Relaxed point defects in LiGeSbSe3 (P1)

Each is one defect in a periodic cell, named by the atoms that it adds and removes. Nearby atoms may have rearranged, and its site needn't be the most stable one. Unless it was free, the lattice is the bulk crystal's, which may come from another functional.

One Se vacancy (Ge8Li8Sb8Se23, charge +2), loosely relaxed in r2SCAN+rVV10:
47
Lattice="-9.3207 0.4223 5.2168 -0.9325 2.8934 -10.2632 3.0446 -11.7671 0.0338" pbc="T T T"
Li -0.893 2.716 -10.225
Ge -0.137 -5.978 -8.564
Se 0.829 -8.778 -7.735
Se -3.644 -1.012 -7.51
Sb -3.622 -7.185 -6.921
Sb -1.009 0.707 -6.933
Sb -2.33 -3.245 -6.806
Se -5.907 1.681 -5.878
Se -1.42 -6.051 -5.812
Se -7.117 -2.244 -5.802
Se -0.091 -2.1 -5.846
Li -0.191 -8.27 -5.144
Li -5.912 -4.527 -5.093
Li -4.626 -0.591 -5.032
Se -9.414 0.502 -4.156
Se -2.314 0.475 -4.178
Se -4.787 -7.163 -4.088
Se -3.693 -3.422 -4.148
Ge -2.682 -5.686 -3.522
Ge -1.07 -1.605 -3.456
Ge -6.813 2.156 -3.465
Ge -8.184 -1.7 -3.448
Se -1.575 -8.512 -2.649
Se -7.208 -4.465 -2.529
Se -5.89 -0.528 -2.539
Sb -3.483 1.024 -1.837
Sb 1.057 -6.814 -1.704
Sb -5.978 -6.705 -1.667
Sb -4.672 -2.823 -1.709
Se 1.771 -9.176 -0.815
Se -5.07 -9.519 -0.682
Se -2.461 -1.727 -0.669
Se -3.774 -5.563 -0.643
Li -8.141 -3.965 -0.178
Li -2.563 -7.886 0.011
Li -6.926 -0.049 0.007
Li -1.529 -3.97 0.416
Se -1.671 -10.646 0.94
Se -7.336 -6.754 1.027
Se -0.37 -6.639 0.987
Se -6.067 -2.799 0.982
Ge -3.512 -1.082 1.633
Ge -6.064 -8.969 1.668
Ge -4.867 -5.028 1.73
Se -3.927 -7.833 2.599
Se -8.276 0.129 2.708
Sb -7.134 -2.229 3.365

One Se vacancy (Ge8Li8Sb8Se23, charge -2), relaxed in r2SCAN+rVV10:
47
Lattice="-9.3207 0.4223 5.2168 -0.9325 2.8934 -10.2632 3.0446 -11.7671 0.0338" pbc="T T T"
Ge -0.107 -6.178 -8.607
Se -3.55 -1.054 -7.817
Se 0.766 -8.9 -7.628
Sb -2.372 -3.268 -6.927
Sb -1.095 0.608 -6.867
Sb -3.771 -7.255 -6.679
Se -0.149 -2.195 -5.888
Se -5.787 1.728 -5.886
Se -1.5 -6.122 -5.755
Se -7.101 -2.218 -5.803
Li 0.975 -4.541 -5.174
Li -0.275 -8.368 -5.146
Li -4.642 -0.555 -5.141
Li -7.182 -8.443 -4.985
Li -5.952 -4.591 -5.028
Se -4.965 -7.075 -4.33
Se -2.415 0.554 -4.255
Se -3.718 -3.325 -4.204
Se -9.325 0.594 -4.129
Ge -1.221 -1.6 -3.51
Ge -2.724 -5.596 -3.438
Ge -8.046 -1.536 -3.424
Ge -6.815 2.182 -3.447
Se -6.002 -0.252 -2.609
Se -1.638 -8.375 -2.432
Se -0.357 -4.44 -2.427
Se -7.063 -4.594 -2.324
Sb 0.907 -6.659 -1.744
Sb -4.664 -2.908 -1.713
Sb -3.47 1.104 -1.686
Sb -4.897 -5.76 -1.244
Se -2.387 -1.668 -0.751
Se -5.17 -9.492 -0.673
Se 1.845 -9.544 -0.657
Li -6.947 0.096 -0.043
Li -1.224 -3.876 0.063
Li -2.486 -8.279 0.225
Se -1.566 -10.675 0.893
Se -0.389 -6.801 0.94
Se -7.348 -6.695 1.016
Se -6.206 -2.848 0.961
Ge -5.147 -5.101 1.494
Ge -6.125 -8.998 1.649
Ge -3.442 -1.155 1.648
Se -3.973 -7.876 2.54
Se -8.307 -0.043 2.588
Sb -7.129 -2.323 3.394

One Li vacancy (Ge8Li7Sb8Se24, charge -1), relaxed in r2SCAN+rVV10:
47
Lattice="-9.3207 0.4223 5.2168 -0.9325 2.8934 -10.2632 3.0446 -11.7671 0.0338" pbc="T T T"
Ge -0.086 -6.037 -8.635
Se 0.73 -8.833 -7.566
Se -3.574 -1.013 -7.633
Sb -2.34 -3.276 -6.872
Sb -1.027 0.7 -6.931
Sb -3.645 -7.229 -6.849
Se -0.139 -2.184 -5.855
Se -1.44 -6.099 -5.821
Se -7.062 -2.229 -5.765
Se -5.795 1.73 -5.822
Li -0.254 -8.394 -5.08
Li -5.91 -4.517 -5.056
Li 1.032 -4.471 -5.101
Li -4.61 -0.558 -5.079
Se -3.713 -3.344 -4.169
Se -2.375 0.585 -4.195
Se -4.941 -7.226 -4.148
Se -9.317 0.502 -4.119
Ge -3.79 -9.448 -3.452
Ge -2.515 -5.566 -3.471
Ge -1.117 -1.625 -3.473
Ge -8.111 -1.664 -3.404
Se -1.571 -8.345 -2.511
Se -7.253 -4.498 -2.453
Se -0.271 -4.404 -2.548
Se -5.929 -0.523 -2.47
Sb -0.285 -10.587 -1.723
Sb -5.982 -6.734 -1.723
Sb 0.989 -6.689 -1.74
Sb -4.666 -2.765 -1.702
Se 1.894 -9.42 -0.731
Se -3.775 -5.608 -0.657
Se -2.478 -1.65 -0.706
Se -5.09 -9.537 -0.647
Li -2.605 -7.895 0.047
Li -1.279 -3.938 -0.009
Li -6.951 -0.061 0.067
Se -0.411 -6.724 0.946
Se -1.678 -10.672 0.984
Se -7.343 -6.81 1.022
Se -6.056 -2.904 0.987
Ge -6.123 -9.012 1.717
Ge -4.821 -5.065 1.702
Ge -3.491 -1.098 1.67
Se -8.232 -0.052 2.495
Se -3.954 -7.883 2.636
Sb -7.099 -2.279 3.398

One Sb vacancy (Ge8Li8Sb7Se24, charge -3), loosely relaxed in r2SCAN+rVV10:
47
Lattice="-9.3207 0.4223 5.2168 -0.9325 2.8934 -10.2632 3.0446 -11.7671 0.0338" pbc="T T T"
Ge -0.002 -5.962 -8.615
Se 0.728 -8.812 -7.552
Se -3.58 -0.996 -7.534
Sb -1.039 0.712 -6.967
Sb -2.334 -3.281 -6.877
Sb -3.773 -7.244 -6.653
Se -0.142 -2.18 -5.863
Se -1.47 -6.121 -5.774
Se -7.08 -2.237 -5.802
Se -5.77 1.719 -5.84
Li -0.273 -8.378 -5.065
Li -5.916 -4.53 -4.965
Li -4.634 -0.575 -5.017
Li -10.178 3.258 -4.959
Se -3.664 -3.339 -4.155
Se -2.384 0.559 -4.179
Se -9.43 0.725 -4.222
Se -4.923 -7.179 -4.147
Ge -3.869 -9.396 -3.45
Ge -1.182 -1.607 -3.458
Ge -2.523 -5.603 -3.425
Ge -8.046 -1.955 -3.344
Se -0.209 -4.425 -2.614
Se -7.218 -4.34 -2.578
Se -1.62 -8.365 -2.478
Se -5.929 -0.582 -2.527
Sb 0.997 -6.701 -1.886
Sb -4.672 -2.891 -1.681
Sb -3.461 1.08 -1.662
Se -2.471 -1.602 -0.75
Se -5.108 -9.488 -0.678
Se 1.858 -9.545 -0.697
Se -3.589 -5.374 -0.661
Li -1.385 -4.018 -0.056
Li -2.688 -7.81 -0.001
Li -8.207 -4.053 -0.03
Li -6.935 0.046 -0.013
Se -7.338 -6.837 0.914
Se -0.399 -6.728 0.933
Se -1.696 -10.666 0.985
Se -6.058 -2.847 0.964
Ge -4.705 -5.024 1.547
Ge -6.142 -9.022 1.664
Ge -3.524 -1.047 1.722
Se -8.284 -0.053 2.604
Se -3.998 -7.885 2.687
Sb -7.082 -2.343 3.446

One Ge vacancy (Ge7Li8Sb8Se24, charge -2), loosely relaxed in r2SCAN+rVV10:
47
Lattice="-9.3207 0.4223 5.2168 -0.9325 2.8934 -10.2632 3.0446 -11.7671 0.0338" pbc="T T T"
Ge -0.174 -6.075 -8.472
Se 0.778 -8.858 -7.697
Se -3.568 -1.013 -7.731
Sb -1.047 0.664 -6.899
Sb -3.516 -7.197 -6.793
Sb -2.364 -3.314 -6.845
Se -1.344 -6.025 -5.959
Se -0.146 -2.135 -5.86
Se -7.099 -2.246 -5.761
Se -5.672 1.795 -5.806
Li -0.359 -8.396 -5.134
Li 1.038 -4.425 -5.105
Li -4.529 -0.624 -5.084
Li -5.802 -4.489 -5.026
Se -3.722 -3.037 -4.248
Se -2.334 0.662 -4.223
Se -4.964 -7.273 -4.119
Se -9.339 0.499 -4.135
Ge -3.726 -9.495 -3.472
Ge -1.229 -1.638 -3.508
Ge -8.137 -1.679 -3.394
Se -0.152 -4.315 -2.573
Se -7.252 -4.507 -2.453
Se -1.63 -8.331 -2.444
Se -6.015 -0.499 -2.417
Sb 0.96 -6.593 -1.776
Sb -4.658 -2.727 -1.842
Sb -0.346 -10.541 -1.706
Sb -5.994 -6.762 -1.698
Se 1.875 -9.462 -0.765
Se -3.78 -5.631 -0.697
Se -2.47 -1.655 -0.702
Se -5.127 -9.578 -0.623
Li -1.29 -3.949 -0.033
Li -2.646 -7.893 0.088
Li -6.989 -0.086 0.115
Se -1.706 -10.677 0.963
Se -7.405 -6.852 1.028
Se -0.433 -6.752 0.983
Se -6.045 -2.85 0.957
Ge -4.793 -5.076 1.629
Ge -3.536 -1.15 1.664
Ge -6.188 -9.047 1.792
Se -8.305 -0.074 2.641
Se -3.945 -7.873 2.671
Sb -7.191 -2.398 3.368
Li -6.229 -11.294 5.206

One interstitial Se atom (Ge8Li8Sb8Se25, charge -2), loosely relaxed in r2SCAN+rVV10:
49
Lattice="-9.3207 0.4223 5.2168 -0.9325 2.8934 -10.2632 3.0446 -11.7671 0.0338" pbc="T T T"
Ge -0.052 -6.066 -8.725
Se 0.792 -9.103 -7.847
Se -3.585 -1.242 -7.761
Sb -3.643 -7.368 -6.937
Sb -1.143 0.438 -6.853
Sb -2.198 -3.337 -6.742
Se -5.808 1.494 -6.029
Se -1.43 -6.04 -5.942
Se -7.181 -2.302 -5.904
Li 0.254 -7.934 -5.781
Se 0.038 -2.26 -5.803
Li -5.949 -4.604 -5.105
Li 1.017 -4.609 -5.133
Li -4.623 -0.708 -5.12
Se -4.992 -7.282 -4.204
Se -3.662 -3.428 -4.222
Se -2.325 0.306 -4.238
Se -9.334 0.466 -4.171
Se -0.97 -8.578 -3.797
Ge -2.468 -5.709 -3.519
Ge -8.161 -1.658 -3.526
Ge -1.136 -1.679 -3.438
Ge -3.4 -9.239 -3.136
Se -0.359 -4.586 -2.582
Se -5.868 -0.374 -2.579
Se -7.257 -4.57 -2.514
Sb 0.781 -6.853 -1.885
Sb -0.565 -10.325 -1.772
Sb -5.949 -6.757 -1.797
Sb -4.697 -2.695 -1.773
Se -2.313 -8.475 -0.955
Se -3.889 -5.399 -0.778
Se -2.52 -1.691 -0.788
Se -5.267 -9.727 -0.69
Se 1.934 -9.501 -0.733
Li -1.284 -3.9 -0.056
Li -6.934 -0.084 -0.033
Li 0.004 -0.032 -0.019
Li -2.671 -6.889 0.838
Se -6.173 -2.876 0.871
Se -1.632 -11.043 1.038
Se -7.191 -6.732 0.963
Se -0.131 -6.605 1.018
Ge -5.034 -5.042 1.648
Ge -6.161 -9.12 1.665
Ge -3.611 -1.435 1.746
Se -4.005 -8.002 2.659
Se -8.293 -0.012 2.714
Sb -7.11 -2.381 3.423

One interstitial Sb atom (Ge8Li8Sb9Se24, charge +5), loosely relaxed in r2SCAN+rVV10:
49
Lattice="-9.3207 0.4223 5.2168 -0.9325 2.8934 -10.2632 3.0446 -11.7671 0.0338" pbc="T T T"
Ge 0.052 -5.598 -8.801
Se 0.947 -8.903 -7.885
Se -3.602 -1.068 -7.586
Sb -3.699 -7.22 -7.161
Sb -1.067 0.643 -6.922
Sb -2.296 -3.297 -6.823
Se -1.062 -6.258 -6.749
Se -7.093 -2.22 -5.914
Se -0.092 -2.139 -5.879
Se -5.731 1.707 -5.886
Li 0.034 -8.474 -5.569
Li -5.875 -4.517 -5.115
Li -4.61 -0.496 -5.092
Sb -2.396 -7.251 -4.154
Se -2.393 0.666 -4.237
Se -5.006 -7.445 -4.063
Se -3.636 -3.385 -4.132
Se -9.298 0.527 -4.128
Ge -1.125 -1.518 -3.553
Ge -8.124 -1.697 -3.465
Ge -7.094 1.888 -3.205
Ge -2.502 -5.024 -2.83
Se -7.181 -4.441 -2.606
Se -5.919 -0.535 -2.598
Se -0.279 -4.266 -2.4
Se -1.854 -8.518 -1.992
Sb 0.943 -6.645 -1.785
Sb -3.392 0.974 -1.782
Sb -6.111 -6.812 -1.693
Sb -4.761 -2.706 -1.616
Se -5.142 -9.556 -0.671
Se -3.754 -5.519 -0.744
Se -2.519 -1.637 -0.71
Se 1.828 -9.483 -0.633
Li -0.088 -0.175 -0.113
Li -8.259 -4.031 0.002
Li -7.144 -0.177 0.006
Li -1.386 -3.891 0.185
Li -2.742 -7.757 0.291
Se -1.903 -10.837 0.785
Se -0.347 -6.539 0.883
Se -7.439 -6.786 0.981
Se -5.978 -2.826 0.979
Ge -6.205 -8.941 1.723
Ge -3.622 -1.108 1.683
Ge -4.86 -4.981 1.815
Se -3.991 -7.844 2.578
Se -8.286 0.061 2.673
Sb -6.998 -2.161 3.459

One interstitial Sb atom (Ge8Li8Sb9Se24, charge +3), loosely relaxed in r2SCAN+rVV10:
49
Lattice="-9.3207 0.4223 5.2168 -0.9325 2.8934 -10.2632 3.0446 -11.7671 0.0338" pbc="T T T"
Li -0.998 2.765 -10.183
Ge -0.21 -6.165 -8.554
Se 0.747 -8.919 -7.583
Se -3.463 -1.042 -7.615
Sb -2.109 -3.258 -6.876
Sb -3.568 -7.313 -6.761
Sb -1.047 0.613 -6.845
Li -4.884 -2.765 -6.476
Se -1.371 -6.157 -5.778
Se -0.013 -2.145 -5.772
Se -5.821 1.69 -5.781
Se -7.182 -2.288 -5.659
Li -0.231 -8.438 -5.063
Li 0.924 -4.481 -4.869
Li -4.55 -0.373 -4.919
Sb -6.119 -4.818 -4.818
Se -5.051 -7.406 -4.066
Se -3.701 -3.436 -4.107
Se -9.306 0.513 -4.074
Se -2.333 0.585 -4.12
Ge -2.431 -5.687 -3.43
Ge -1.152 -1.613 -3.388
Ge -6.812 2.112 -3.39
Ge -8.142 -1.659 -3.263
Se -1.602 -8.413 -2.482
Se -0.358 -4.501 -2.454
Se -5.909 -0.503 -2.485
Se -7.318 -4.547 -2.317
Sb 0.861 -6.752 -1.732
Sb -3.478 1.074 -1.75
Sb -6.041 -6.91 -1.603
Sb -4.717 -2.799 -1.623
Se -3.858 -5.617 -0.674
Se -2.509 -1.699 -0.682
Se 1.811 -9.581 -0.646
Se -5.07 -9.532 -0.576
Li -2.611 -7.963 0.03
Li -1.329 -4.012 0.104
Li -6.946 -0.056 0.073
Se -0.367 -6.791 0.963
Se -6.122 -2.853 0.978
Se -1.684 -10.718 1.058
Se -7.287 -6.758 1.071
Ge -5.018 -5.063 1.507
Ge -3.522 -1.194 1.713
Ge -6.152 -9.048 1.767
Se -3.93 -7.958 2.671
Se -8.334 -0.091 2.772
Sb -7.081 -2.32 3.492

One interstitial Ge atom (Ge9Li8Sb8Se24, charge +4), loosely relaxed in r2SCAN+rVV10:
49
Lattice="-9.3207 0.4223 5.2168 -0.9325 2.8934 -10.2632 3.0446 -11.7671 0.0338" pbc="T T T"
Ge -0.111 -5.998 -8.684
Se -3.626 -0.999 -7.663
Se 0.755 -8.782 -7.591
Sb -2.344 -3.196 -6.979
Sb -1.049 0.68 -6.854
Sb -3.711 -7.237 -6.838
Se -1.254 -6.018 -5.929
Se -0.107 -2.088 -5.926
Se -7.103 -2.253 -5.837
Se -5.787 1.682 -5.8
Li -5.906 -4.543 -5.056
Li -4.554 -0.526 -5.089
Li -0.294 -8.382 -5.024
Se -3.624 -3.244 -4.241
Se -2.353 0.623 -4.165
Se -9.326 0.532 -4.144
Se -5.008 -7.418 -3.993
Ge -2.025 -4.995 -3.919
Ge -1.079 -1.507 -3.546
Ge -8.168 -1.713 -3.395
Ge -6.943 1.92 -3.428
Ge -3.139 -6.683 -2.658
Se -1.65 -8.492 -2.543
Se -7.228 -4.481 -2.519
Se -0.232 -4.279 -2.523
Se -5.933 -0.65 -2.519
Sb 0.921 -6.72 -1.742
Sb -4.783 -2.899 -1.713
Sb -6.361 -6.85 -1.596
Sb -3.257 0.858 -1.615
Se -5.122 -9.566 -0.653
Se 1.884 -9.508 -0.731
Se -2.51 -1.567 -0.697
Se -3.796 -5.738 -0.599
Li -8.183 -3.939 -0.008
Li -0.203 -0.22 0.045
Li -6.998 -0.098 0.032
Li -1.423 -4.148 0.059
Li -2.655 -8.052 0.31
Se -0.386 -6.703 0.874
Se -1.749 -10.661 1.013
Se -5.95 -2.827 1.012
Se -7.358 -6.828 1.052
Ge -6.135 -9.025 1.747
Ge -3.693 -1.116 1.692
Ge -4.965 -5.041 1.974
Se -3.971 -7.895 2.704
Se -8.256 0.055 2.764
Sb -7.038 -2.21 3.483

One interstitial Ge atom (Ge9Li8Sb8Se24, charge +2), loosely relaxed in r2SCAN+rVV10:
49
Lattice="-9.3207 0.4223 5.2168 -0.9325 2.8934 -10.2632 3.0446 -11.7671 0.0338" pbc="T T T"
Li -0.979 2.802 -10.189
Ge -0.158 -6.14 -8.583
Se 0.752 -8.9 -7.588
Se -3.551 -1.092 -7.586
Sb -2.139 -3.311 -6.863
Sb -3.61 -7.282 -6.784
Sb -1.051 0.629 -6.85
Li -4.903 -2.914 -6.368
Se -1.394 -6.153 -5.787
Se -0.034 -2.17 -5.777
Se -5.816 1.697 -5.768
Se -7.175 -2.299 -5.656
Li -0.222 -8.43 -5.053
Li 0.982 -4.478 -4.895
Li -4.582 -0.398 -4.934
Ge -6.098 -4.783 -4.728
Se -5.044 -7.351 -4.083
Se -3.76 -3.479 -4.092
Se -9.348 0.508 -4.092
Se -2.353 0.576 -4.122
Ge -2.44 -5.685 -3.425
Ge -1.159 -1.624 -3.397
Ge -6.81 2.189 -3.387
Ge -8.141 -1.665 -3.283
Se -1.611 -8.396 -2.46
Se -0.338 -4.495 -2.481
Se -5.926 -0.525 -2.487
Se -7.293 -4.54 -2.364
Sb 0.904 -6.741 -1.742
Sb -3.425 1.111 -1.713
Sb -6.023 -6.858 -1.627
Sb -4.738 -2.793 -1.635
Se 1.845 -9.549 -0.664
Se -3.82 -5.619 -0.671
Se -2.511 -1.706 -0.674
Se -5.108 -9.563 -0.594
Li -2.615 -7.946 0.087
Li -1.321 -4.007 0.072
Li -6.938 -0.075 0.066
Se -1.698 -10.734 1.043
Se -0.37 -6.783 0.964
Se -6.086 -2.85 0.997
Se -7.327 -6.802 1.06
Ge -4.914 -5.042 1.544
Ge -3.536 -1.179 1.711
Ge -6.157 -9.046 1.773
Se -3.92 -7.963 2.599
Se -8.341 -0.094 2.754
Sb -7.075 -2.323 3.5

One interstitial Ge atom (Ge9Li8Sb8Se24, charge +3, atomic moments summing to 0.6 μB), loosely relaxed in r2SCAN+rVV10:
49
Lattice="-9.3207 0.4223 5.2168 -0.9325 2.8934 -10.2632 3.0446 -11.7671 0.0338" pbc="T T T"
Ge -0.115 -5.997 -8.666
Se -3.624 -0.975 -7.683
Se 0.737 -8.808 -7.592
Sb -2.372 -3.177 -6.954
Sb -1.047 0.674 -6.851
Sb -3.698 -7.221 -6.83
Se -1.243 -6.028 -5.977
Se -0.105 -2.101 -5.931
Se -7.089 -2.252 -5.848
Se -5.79 1.69 -5.809
Li -4.549 -0.519 -5.09
Li -0.294 -8.392 -5.031
Li -5.902 -4.536 -5.049
Se -3.632 -3.233 -4.235
Se -2.326 0.611 -4.178
Se -9.306 0.535 -4.133
Se -5.03 -7.414 -4.036
Ge -2.039 -5.015 -3.931
Ge -1.078 -1.514 -3.532
Ge -8.155 -1.719 -3.4
Ge -6.946 1.94 -3.437
Ge -3.153 -6.709 -2.647
Se -1.593 -8.506 -2.529
Se -7.24 -4.484 -2.511
Se -0.245 -4.307 -2.503
Se -5.942 -0.639 -2.498
Sb 0.918 -6.717 -1.708
Sb -4.756 -2.884 -1.702
Sb -6.355 -6.843 -1.578
Sb -3.265 0.911 -1.617
Se 1.911 -9.523 -0.727
Se -2.509 -1.596 -0.693
Se -5.116 -9.554 -0.649
Se -3.862 -5.754 -0.565
Li -8.185 -3.947 -0.007
Li -0.189 -0.226 0.042
Li -6.994 -0.089 0.038
Li -1.426 -4.138 0.066
Li -2.656 -8.056 0.304
Se -0.406 -6.699 0.894
Se -1.731 -10.667 0.995
Se -7.375 -6.81 1.045
Se -5.982 -2.825 1.016
Ge -3.661 -1.117 1.695
Ge -6.149 -9.008 1.758
Ge -4.951 -5.027 1.926
Se -3.971 -7.886 2.703
Se -8.254 0.042 2.731
Sb -7.044 -2.236 3.461

Se in place of one Li atom (Ge8Li7Sb8Se25, charge +1), loosely relaxed in r2SCAN+rVV10:
48
Lattice="-9.3207 0.4223 5.2168 -0.9325 2.8934 -10.2632 3.0446 -11.7671 0.0338" pbc="T T T"
Ge -0.076 -6.004 -8.614
Se 0.916 -8.901 -7.785
Se -3.561 -1.048 -7.672
Sb -3.605 -7.215 -6.922
Sb -2.328 -3.286 -6.876
Sb -0.949 0.525 -6.867
Se -1.383 -6.104 -5.909
Se -7.077 -2.253 -5.794
Se -0.103 -2.17 -5.816
Se -5.789 1.702 -5.823
Li -5.891 -4.51 -5.112
Li -4.537 -0.54 -5.128
Li -0.376 -8.374 -4.824
Se -7.151 -8.428 -4.732
Se -2.397 0.765 -4.289
Se -3.715 -3.266 -4.217
Se -5.052 -7.331 -4.129
Se -9.261 0.284 -4.054
Ge -2.433 -5.392 -3.506
Ge -1.165 -1.65 -3.46
Ge -6.828 2.136 -3.464
Ge -8.094 -1.81 -3.374
Se -0.405 -4.207 -2.628
Se -1.721 -8.36 -2.505
Se -5.902 -0.527 -2.523
Se -7.217 -4.496 -2.434
Sb -0.336 -10.518 -1.823
Sb -4.679 -2.758 -1.751
Sb 0.979 -6.655 -1.717
Sb -6.046 -6.726 -1.547
Se 1.804 -9.094 -0.905
Se -3.782 -5.624 -0.696
Se -2.494 -1.623 -0.719
Se -5.074 -9.612 -0.632
Li -1.295 -3.907 -0.004
Li -6.887 -0.104 -0.047
Li -2.626 -7.897 0.073
Li -8.226 -4.036 0.146
Se -1.685 -10.674 0.931
Se -7.393 -6.764 0.974
Se -0.371 -6.721 0.968
Se -5.983 -2.78 1.002
Ge -3.594 -1.145 1.583
Ge -6.15 -9.011 1.678
Ge -4.785 -5.045 1.693
Se -3.928 -7.863 2.601
Se -8.322 -0.01 2.677
Sb -7.082 -2.254 3.428

Se in place of one Li atom (Ge8Li7Sb8Se25, charge +3), loosely relaxed in r2SCAN+rVV10:
48
Lattice="-9.3207 0.4223 5.2168 -0.9325 2.8934 -10.2632 3.0446 -11.7671 0.0338" pbc="T T T"
Ge -0.103 -6.048 -8.459
Se -3.559 -1.005 -7.673
Se 0.574 -8.85 -7.303
Sb -3.652 -7.199 -6.935
Sb -2.328 -3.239 -6.874
Sb -1.058 0.68 -6.875
Se -1.418 -6.088 -5.918
Se -0.14 -2.164 -5.876
Se -5.796 1.713 -5.904
Se -7.12 -2.173 -5.81
Li -4.553 -0.542 -5.182
Li -5.874 -4.408 -5.103
Li -0.32 -8.314 -4.884
Se -7.096 -8.112 -4.895
Se -4.991 -7.283 -4.154
Se -3.626 -3.365 -4.179
Se -2.347 0.563 -4.218
Se -9.311 0.552 -4.117
Ge -2.5 -5.525 -3.49
Ge -1.107 -1.557 -3.509
Ge -6.798 2.119 -3.483
Ge -8.16 -1.611 -3.449
Se -5.871 -0.492 -2.574
Se -1.658 -8.488 -2.529
Se -7.275 -4.478 -2.442
Se -0.385 -4.506 -2.443
Sb -3.517 1.037 -1.831
Sb 0.973 -6.624 -1.686
Sb -4.628 -2.809 -1.702
Sb -6.127 -6.709 -1.546
Se 1.965 -9.569 -0.663
Se -5.108 -9.526 -0.658
Se -3.851 -5.613 -0.737
Se -2.492 -1.641 -0.73
Li -6.872 -0.06 -0.081
Li -2.589 -7.906 0.035
Li -8.243 -3.986 0.043
Li -1.326 -3.911 0.106
Se -0.293 -6.79 0.94
Se -1.637 -10.678 0.974
Se -7.303 -6.791 1.007
Se -6.034 -2.88 0.966
Ge -6.064 -8.998 1.709
Ge -4.815 -5.027 1.697
Ge -3.549 -1.111 1.7
Se -8.126 -0.027 2.258
Se -3.92 -7.859 2.55
Sb -7.069 -2.217 3.351

Se in place of one Li atom (Ge8Li7Sb8Se25, charge -1), loosely relaxed in r2SCAN+rVV10:
48
Lattice="-9.3207 0.4223 5.2168 -0.9325 2.8934 -10.2632 3.0446 -11.7671 0.0338" pbc="T T T"
Se 1.735 -8.356 -8.814
Ge 0.163 -6.091 -8.762
Se -3.635 -1.078 -7.558
Se 0.311 -9.259 -7.154
Sb -3.604 -7.269 -6.955
Sb -2.318 -3.353 -6.927
Sb -1.025 0.371 -6.836
Se -1.414 -6.09 -5.859
Se -5.765 1.766 -5.899
Se -7.086 -2.206 -5.843
Se -0.104 -2.242 -5.846
Li 1.018 -4.606 -5.159
Li -5.859 -4.493 -5.167
Li -4.601 -0.525 -5.074
Li -0.407 -8.333 -4.786
Se -4.638 -6.978 -4.162
Se -3.655 -3.299 -4.217
Se -2.347 0.589 -4.205
Se -9.376 0.48 -4.133
Ge -3.757 -9.497 -3.505
Ge -2.484 -5.524 -3.524
Ge -8.2 -1.698 -3.516
Ge -1.085 -1.694 -3.448
Se -0.188 -4.233 -2.622
Se -7.175 -4.378 -2.506
Se -5.846 -0.422 -2.531
Se -1.645 -8.399 -2.448
Sb -5.936 -6.662 -1.838
Sb 1.007 -6.7 -1.798
Sb -3.393 1.088 -1.794
Sb -4.611 -2.76 -1.743
Se 1.93 -9.15 -0.932
Se -5.16 -9.558 -0.771
Se -3.603 -5.416 -0.705
Se -2.464 -1.637 -0.695
Li -1.288 -4.059 -0.091
Li -2.522 -7.766 0.04
Li -6.958 -0.04 0.016
Se -1.658 -10.755 0.944
Se -7.386 -6.798 0.937
Se -0.284 -6.553 0.897
Se -6.116 -2.928 0.924
Ge -6.125 -9.007 1.584
Ge -4.77 -5.097 1.609
Ge -3.769 -1.34 1.633
Se -3.876 -7.869 2.458
Se -8.234 0.001 2.474
Sb -7.208 -2.304 3.331

Se in place of one Li atom (Ge8Li7Sb8Se25, charge -3), relaxed in r2SCAN+rVV10:
48
Lattice="-9.3207 0.4223 5.2168 -0.9325 2.8934 -10.2632 3.0446 -11.7671 0.0338" pbc="T T T"
Ge -0.216 -6.027 -8.597
Se 0.75 -8.88 -7.632
Se -3.592 -0.943 -7.513
Sb -3.774 -7.331 -6.89
Sb -1.096 0.64 -6.915
Sb -2.371 -3.309 -6.778
Se -0.157 -2.297 -5.953
Se -1.51 -6.103 -5.858
Se -7.119 -2.207 -5.768
Se -5.668 1.827 -5.736
Li -0.288 -8.454 -5.134
Li -5.902 -4.443 -5.056
Li 1.038 -4.491 -5.034
Li -4.619 -0.489 -5.019
Se -2.41 0.716 -4.173
Se -3.718 -3.361 -4.114
Se -4.726 -7.042 -4.034
Se -9.318 0.21 -3.968
Ge -3.7 -9.396 -3.483
Ge -2.591 -5.514 -3.482
Ge -8.227 -1.926 -3.223
Ge -0.833 -1.248 -2.981
Se -5.942 -0.704 -2.602
Se -7.29 -4.577 -2.472
Se -0.198 -4.14 -2.467
Se -1.622 -8.338 -2.402
Sb -0.286 -10.518 -1.731
Sb 0.982 -6.555 -1.705
Sb -5.982 -6.765 -1.609
Sb -4.859 -2.955 -1.56
Se -5.113 -9.418 -0.683
Se 1.807 -9.215 -0.732
Se -2.695 -1.798 -0.657
Se -3.734 -5.655 -0.582
Li -6.53 0.386 -0.508
Li -1.326 -3.938 0.033
Li -2.679 -7.962 0.144
Se -0.502 -6.726 0.939
Se -1.565 -10.574 0.997
Se -7.343 -6.78 1.011
Se -6.012 -3.007 1.038
Se -7.765 -0.121 1.512
Ge -6.121 -9.093 1.724
Ge -3.543 -1.164 1.713
Ge -4.871 -5.048 1.781
Se -4.014 -7.954 2.664
Sb -7.437 -1.876 3.56
Se -9.116 -0.038 4.433
